Relaxed surfaces of TlHf4Zr4Si8Sb4Te4 (Cmmm)

Miller indices refer to the conventional cell with roughly a = 5.2 Å, b = 40.6 Å, c = 5.2 Å. A slab's termination, or an adsorbate's site, needn't be the most stable one. Unless it was free, the lattice is the bulk crystal's, which may come from another functional.

A (010) slab (8 Hf, 8 Sb, 16 Si, 8 Te, 2 Tl and 8 Zr atoms), relaxed in r2SCAN+rVV10:
50
Lattice="5.2286 0 0 0 10.4608 0 0 0 35.3535" pbc="T T F"
Tl 0 0 7.738
Te 2.614 0 9.881
Te 0 2.59 9.87
Te 2.614 5.23 9.87
Te 0 7.871 9.87
Hf 2.614 2.618 11.246
Hf 0 5.23 11.246
Hf 2.614 7.843 11.246
Hf 0 0 11.299
Si 1.315 1.31 13.338
Si 3.913 1.31 13.338
Si 1.303 3.92 13.329
Si 3.925 3.92 13.329
Si 1.303 6.54 13.329
Si 3.925 6.54 13.329
Si 1.315 9.151 13.338
Si 3.913 9.151 13.338
Zr 2.614 0 15.445
Zr 0 2.617 15.438
Zr 2.614 5.23 15.43
Zr 0 7.844 15.438
Sb 0 0 16.746
Sb 2.614 2.619 16.744
Sb 0 5.23 16.742
Sb 2.614 7.842 16.744
Sb 2.614 0 18.612
Sb 0 2.612 18.609
Sb 2.614 5.23 18.607
Sb 0 7.849 18.609
Zr 0 0 19.923
Zr 2.614 2.613 19.915
Zr 0 5.23 19.908
Zr 2.614 7.848 19.915
Si 1.311 1.31 22.025
Si 3.918 1.31 22.025
Si 1.299 3.92 22.015
Si 3.93 3.92 22.015
Si 1.299 6.54 22.015
Si 3.93 6.54 22.015
Si 1.311 9.151 22.025
Si 3.918 9.151 22.025
Hf 2.614 0 24.107
Hf 0 2.612 24.107
Hf 2.614 5.23 24.054
Hf 0 7.849 24.107
Te 0 0 25.484
Te 2.614 2.64 25.483
Te 0 5.23 25.472
Te 2.614 7.82 25.483
Tl 2.614 5.23 27.615

A (151) slab (16 Hf, 16 Sb, 32 Si, 16 Te, 4 Tl and 16 Zr atoms), relaxed in r2SCAN+rVV10 with the first 41 atoms held:
100
Lattice="7.3956 0 0 1.8458 22.3546 0 0 0 28.7115" pbc="T T F"
Sb 3.692 16.059 12.019
Sb 7.389 16.06 12.02
Te 1.845 3.184 12.264
Te 5.542 3.183 12.263
Si 3.692 12.195 12.299
Si 7.39 12.197 12.293
Si 3.688 21.627 12.518
Si 7.392 21.627 12.518
Hf 3.693 9.531 13.116
Hf 7.391 9.559 13.129
Zr 1.843 14.111 13.166
Zr 5.541 14.112 13.166
Zr 3.692 18.948 13.332
Zr 7.389 18.947 13.332
Hf 3.694 1.145 13.369
Hf 7.392 1.173 13.381
Si 1.847 11.432 13.979
Si 5.539 11.432 13.979
Te 1.845 7.521 14.234
Te 5.542 7.521 14.234
Si 1.843 20.864 14.199
Si 5.54 20.862 14.204
Sb 1.843 17 14.478
Sb 5.541 16.999 14.477
Tl 3.694 4.588 14.932
Sb 3.693 14.531 15.387
Sb 7.391 14.53 15.386
Te 1.846 1.654 15.63
Te 5.544 1.654 15.631
Si 3.693 10.668 15.66
Si 7.391 10.666 15.665
Si 3.695 20.098 15.885
Si 7.387 20.098 15.885
Hf 3.694 8.03 16.496
Hf 7.392 8.002 16.483
Zr 1.845 12.582 16.533
Zr 5.542 12.582 16.533
Zr 3.693 17.418 16.698
Zr 7.391 17.418 16.698
Hf 1.843 21.971 16.735
Hf 5.541 21.998 16.748
Te 1.877 10.662 7.573
Tl 3.461 7.113 8.465
Te 1.808 4.358 8.581
Sb 3.698 17.821 8.594
Sb 7.387 17.822 8.591
Te 5.515 4.474 8.682
Si 3.671 13.683 9.165
Si 7.42 13.673 9.157
Si 1.838 0.74 9.324
Si 5.535 0.745 9.315
Hf 3.572 11.09 9.788
Hf 7.534 11.071 9.78
Zr 1.843 15.691 9.763
Zr 5.544 15.674 9.759
Hf 3.685 2.739 10.046
Hf 7.376 2.696 10.025
Zr 3.693 20.527 9.955
Zr 7.383 20.529 9.953
Si 5.549 12.954 10.544
Te 5.547 9.11 10.687
Si 1.846 12.994 10.661
Si 3.693 0.066 10.837
Si 7.386 0.057 10.844
Te 1.852 8.994 10.947
Tl 7.303 6.055 10.953
Sb 1.841 18.542 10.982
Sb 5.54 18.538 10.986
Si 1.843 9.919 17.312
Si 5.548 9.925 17.303
Te 5.556 5.989 17.51
Si 1.843 19.329 17.456
Si 5.541 19.335 17.459
Te 1.858 5.88 17.762
Sb 1.843 15.535 17.931
Sb 5.541 15.528 17.928
Tl 7.05 3.1 18.572
Sb 3.68 13.022 18.884
Sb 7.407 13.024 18.888
Si 3.698 9.146 19.01
Si 7.402 9.159 18.999
Te 5.53 0.138 19.115
Te 1.838 0.172 19.112
Si 3.687 18.527 19.242
Si 7.385 18.533 19.243
Hf 3.863 6.568 19.746
Hf 7.275 6.609 19.772
Zr 1.851 11 19.919
Zr 5.543 11.068 19.877
Hf 1.846 20.428 19.857
Hf 5.522 20.418 19.867
Zr 3.691 15.862 20.152
Zr 7.39 15.865 20.151
Si 5.55 8.508 20.521
Si 1.873 8.395 20.596
Si 1.839 17.968 20.764
Si 5.537 17.958 20.76
Te 5.606 4.76 21.166
Sb 1.84 13.704 21.308
Sb 5.544 13.727 21.313

A (010) slab (4 Hf, 4 Sb, 8 Si, 4 Te, 1 Tl and 4 Zr atoms), relaxed in r2SCAN+rVV10 with the first 12 atoms held:
25
Lattice="5.2304 0 0 0 5.2286 0 0 0 32.9717" pbc="T T F"
Si 1.31 1.309 13.337
Si 3.921 1.309 13.337
Si 1.31 3.919 13.337
Si 3.921 3.919 13.337
Zr 2.615 0 15.441
Zr 0 2.614 15.441
Sb 0 0 16.74
Sb 2.615 2.614 16.741
Sb 2.615 0 18.612
Sb 0 2.614 18.614
Zr 0 0 19.913
Zr 2.615 2.614 19.912
Tl 0 0 7.779
Te 2.615 0 9.87
Te 0 2.614 9.87
Hf 0 0 11.301
Hf 2.615 2.614 11.253
Si 1.308 1.307 22.016
Si 3.923 1.307 22.016
Si 1.308 3.921 22.016
Si 3.923 3.921 22.016
Hf 2.615 0 24.116
Hf 0 2.614 24.116
Te 0 0 25.464
Te 2.615 2.614 25.464

A (171) slab (16 Hf, 16 Sb, 32 Si, 16 Te, 4 Tl and 16 Zr atoms), relaxed in r2SCAN+rVV10 with the first 38 atoms held:
100
Lattice="7.3956 0 0 -1.8533 24.1199 0 0 0 27.4631" pbc="T T F"
Zr 1.841 19.598 11.752
Zr 5.539 19.598 11.752
Te 1.842 12.923 11.889
Te 5.54 12.923 11.889
Si 1.847 3.011 12.16
Si 5.539 3.011 12.16
Tl 3.692 9.921 12.171
Si 1.844 16.831 12.183
Si 5.536 16.831 12.183
Te 1.843 6.918 12.453
Te 5.541 6.919 12.454
Zr 1.845 0.244 12.591
Zr 5.542 0.244 12.591
Hf -0.005 4.746 13.263
Hf 3.693 4.772 13.279
Sb 1.841 22.276 13.454
Sb 5.539 22.274 13.453
Si -0.004 2.017 13.722
Si 3.693 2.021 13.717
Si -0.007 15.837 13.746
Si 3.691 15.84 13.741
Sb -0.008 19.702 14.009
Sb 3.69 19.703 14.01
Hf -0.006 13.086 14.184
Hf 3.692 13.111 14.2
Zr 1.842 17.614 14.872
Zr 5.54 17.614 14.872
Te 1.843 10.939 15.01
Te 5.541 10.939 15.01
Si 1.842 1.027 15.28
Si 5.546 1.027 15.28
Tl -0.005 7.937 15.292
Si 1.84 14.847 15.304
Si 5.543 14.847 15.303
Te 1.845 4.935 15.574
Te 5.542 4.934 15.574
Zr -0.008 22.38 15.711
Zr 3.69 22.379 15.711
Si -0.006 19.624 7.658
Si 3.69 19.623 7.655
Sb -0.008 23.91 7.716
Sb 3.689 23.91 7.715
Hf -0.008 17.054 8.203
Hf 3.693 17.055 8.202
Zr 1.842 21.619 8.549
Zr 5.538 21.62 8.55
Te 1.842 14.881 8.645
Te 5.543 14.879 8.643
Te 1.813 8.401 8.728
Si 1.844 18.849 9.078
Si 5.539 18.851 9.076
Si 1.841 4.899 9.22
Si 5.535 4.927 9.18
Te 5.486 8.852 9.35
Tl 0.295 11.154 9.282
Zr 1.84 2.271 9.463
Zr 5.541 2.284 9.458
Sb -0.01 0.154 10.192
Sb 3.697 0.155 10.191
Hf -0.022 6.787 10.197
Hf 3.682 6.757 10.176
Si -0.018 4.033 10.603
Si 3.699 4.024 10.613
Si -0.007 17.809 10.735
Si 3.689 17.807 10.734
Sb -0.008 21.649 10.8
Sb 3.69 21.646 10.798
Hf -0.01 15.091 11.043
Hf 3.692 15.075 11.041
Hf -0.006 2.782 16.422
Hf 3.697 2.766 16.42
Si 3.694 0.049 16.729
Si -0.003 0.051 16.729
Sb 1.841 20.328 16.663
Sb 5.539 20.332 16.665
Si -0.013 13.834 16.851
Si 3.704 13.824 16.86
Hf 0.005 11.101 17.287
Hf 3.708 11.071 17.266
Sb -0.01 17.703 17.272
Sb 3.697 17.704 17.271
Zr 1.846 15.587 18
Zr 5.541 15.574 18.005
Te 5.596 9.006 18.113
Tl 3.391 6.703 18.181
Si 1.846 12.959 18.243
Si 5.548 12.931 18.283
Si -0.01 23.129 18.386
Si 3.689 23.127 18.387
Te 1.873 9.457 18.735
Te 1.845 2.977 18.818
Te 5.54 2.979 18.82
Zr -0.008 20.359 18.914
Zr 3.69 20.358 18.914
Hf -0.007 0.803 19.261
Hf 3.694 0.804 19.26
Sb 1.841 18.068 19.747
Sb 5.54 18.067 19.748
Si 1.84 22.354 19.805
Si 5.539 22.354 19.808

A (001) slab (8 Hf, 8 Sb, 16 Si, 8 Te, 2 Tl and 8 Zr atoms), relaxed in r2SCAN+rVV10 with the first 21 atoms held:
50
Lattice="5.2286 0 0 -2.6143 20.3535 0 0 0 25.4608" pbc="T T F"
Tl 0 0 11.421
Te 2.614 2.382 11.421
Hf 0 3.781 11.421
Zr 2.614 7.941 11.421
Sb 0 9.24 11.421
Sb 2.614 11.114 11.421
Zr 0 12.413 11.421
Hf 2.614 16.573 11.421
Te 0 17.971 11.421
Si 1.309 5.837 12.73
Si 3.919 5.837 12.73
Si -1.305 14.516 12.73
Si 1.305 14.516 12.73
Te 0 2.382 14.036
Hf 2.614 3.75 14.036
Zr 0 7.941 14.036
Sb 2.614 9.241 14.036
Sb 0 11.112 14.036
Zr 2.614 12.412 14.036
Hf 0 16.603 14.036
Te 2.614 17.972 14.036
Si 2.614 6.387 8.28
Si 0.001 13.966 8.28
Sb 2.614 8.982 8.402
Sb 0 11.371 8.402
Te 0 2.652 8.566
Te 2.615 17.701 8.566
Zr 0 7.782 8.929
Zr 2.615 12.571 8.929
Hf 2.614 3.847 8.992
Hf 0 16.506 8.992
Si 1.259 5.827 10.281
Si 3.969 5.827 10.281
Si -1.355 14.526 10.281
Si 1.355 14.527 10.281
Si 1.362 5.824 15.175
Si 3.866 5.824 15.175
Si -1.252 14.53 15.175
Si 1.252 14.53 15.175
Tl 0 0 16.479
Hf 0 3.882 16.473
Zr 2.614 7.777 16.528
Zr 0 12.577 16.528
Hf 2.615 16.472 16.473
Te 2.614 2.667 16.949
Te 0 17.686 16.949
Sb 0 9.005 17.04
Sb 2.614 11.349 17.04
Si 0 6.411 17.171
Si 2.614 13.942 17.171

A (021) slab (12 Hf, 12 Sb, 24 Si, 12 Te, 3 Tl and 12 Zr atoms), relaxed in r2SCAN+rVV10:
75
Lattice="5.2286 0 0 -2.6143 21.0148 0 0 0 29.8206" pbc="T T F"
Sb 0 3.704 7.202
Si -1.331 11.936 7.774
Si 1.331 11.936 7.774
Te 2.614 15.384 7.829
Zr 2.614 4.658 8.038
Sb 0 9.545 8.14
Hf 0 14.155 8.414
Te 2.614 0.054 8.764
Hf 0 1.254 9.038
Zr 2.614 10.118 9.368
Tl 2.614 18.274 9.49
Sb 2.614 6.997 9.672
Si 1.281 3.39 9.954
Si 3.947 3.39 9.954
Si -1.298 12.476 10.147
Si 1.298 12.476 10.147
Zr 0 5.721 10.398
Te 0 16.201 10.472
Hf 2.614 14.785 10.795
Hf 2.614 1.623 11.496
Te 0 0.282 11.754
Zr 0 10.699 11.807
Sb 2.614 9.469 12.124
Si 1.308 4.026 12.291
Si 3.921 4.026 12.291
Sb 0 7.667 12.527
Si -1.303 13.095 12.614
Si 1.303 13.095 12.614
Zr 2.614 6.404 12.864
Te 2.614 16.783 12.958
Hf 0 15.439 13.323
Hf 0 2.35 14.005
Te 2.614 0.963 14.324
Zr 2.614 11.352 14.386
Si 1.318 4.691 14.736
Si 3.91 4.691 14.736
Sb 0 10.147 14.675
Tl 2.614 19.713 14.91
Sb 2.614 8.264 15.146
Si -1.296 13.721 15.084
Si 1.296 13.721 15.084
Zr 0 7.059 15.434
Te 0 17.448 15.497
Hf 2.614 16.061 15.815
Hf 2.614 2.973 16.497
Te 0 1.628 16.863
Zr 0 12.007 16.956
Si 1.312 5.316 17.206
Si 3.917 5.316 17.206
Sb 2.614 10.744 17.294
Si -1.306 14.385 17.53
Si 1.306 14.385 17.53
Sb 0 8.943 17.697
Zr 2.614 7.712 18.013
Te 2.614 18.129 18.067
Hf 0 16.789 18.324
Hf 0 3.626 19.025
Te 2.614 2.21 19.348
Zr 2.614 12.69 19.423
Si 1.316 5.935 19.674
Si 3.912 5.935 19.674
Si -1.333 15.021 19.867
Si 1.333 15.021 19.867
Sb 0 11.414 20.148
Tl 0 0.137 20.331
Zr 0 8.294 20.452
Hf 2.614 17.157 20.783
Te 0 18.357 21.056
Hf 2.614 4.256 21.407
Sb 2.614 8.866 21.681
Zr 0 13.753 21.782
Te 0 3.027 21.991
Si 1.283 6.475 22.047
Si 3.945 6.475 22.047
Sb 2.614 14.708 22.619

A (130) slab (12 Hf, 12 Sb, 24 Si, 12 Te, 3 Tl and 12 Zr atoms), relaxed in r2SCAN+rVV10:
75
Lattice="5.2304 0 0 0 21.8123 0 0 0 28.8051" pbc="T T F"
Zr 2.615 12.921 7.582
Sb 0 14.226 7.612
Te 0 7.019 7.866
Te 2.615 1.061 7.991
Si 1.395 10.512 8.149
Si 3.835 10.512 8.149
Sb 2.615 16.917 8.108
Hf 0 0.025 8.479
Hf 2.615 8.177 8.581
Si 1.322 19.538 8.82
Si 3.908 19.538 8.82
Tl 0 3.977 9.142
Zr 0 17.149 9.129
Zr 0 12.151 9.865
Te 2.615 5.933 10.411
Sb 2.615 13.362 10.367
Si 1.311 9.679 10.479
Si 3.919 9.679 10.479
Hf 2.615 21.073 10.647
Hf 0 7.289 10.86
Sb 0 15.037 11.012
Si 1.267 18.695 11.141
Si 3.964 18.695 11.141
Te 0 0.677 11.159
Zr 2.615 16.292 11.426
Zr 2.615 11.214 12.4
Te 0 5.047 12.783
Sb 0 12.363 12.848
Si 1.302 8.75 12.877
Si 3.929 8.75 12.877
Hf 0 20.149 13.088
Hf 2.615 6.333 13.325
Sb 2.615 14.163 13.497
Si 1.328 17.745 13.514
Si 3.902 17.745 13.514
Te 2.615 21.476 13.553
Zr 0 15.324 13.94
Tl 0 1.88 14.403
Zr 0 10.249 14.865
Te 2.615 4.096 15.252
Si 1.328 7.827 15.291
Si 3.902 7.827 15.291
Sb 2.615 11.409 15.308
Hf 2.615 19.239 15.48
Hf 0 5.423 15.717
Si 1.302 16.822 15.928
Si 3.929 16.822 15.928
Sb 0 13.209 15.957
Te 0 20.526 16.022
Zr 2.615 14.359 16.405
Zr 2.615 9.28 17.379
Te 0 3.083 17.646
Si 1.267 6.878 17.664
Si 3.964 6.878 17.664
Sb 0 10.535 17.793
Hf 0 18.284 17.945
Hf 2.615 4.499 18.158
Si 1.311 15.894 18.326
Si 3.919 15.894 18.326
Sb 2.615 12.21 18.438
Te 2.615 19.639 18.394
Zr 0 13.421 18.94
Zr 0 8.423 19.676
Tl 0 21.595 19.663
Si 1.322 6.035 19.985
Si 3.908 6.035 19.985
Hf 2.615 17.395 20.224
Hf 0 3.735 20.326
Sb 2.615 8.656 20.698
Si 1.395 15.061 20.656
Si 3.835 15.061 20.656
Te 2.615 2.699 20.814
Te 0 18.553 20.94
Sb 0 11.346 21.193
Zr 2.615 12.652 21.223
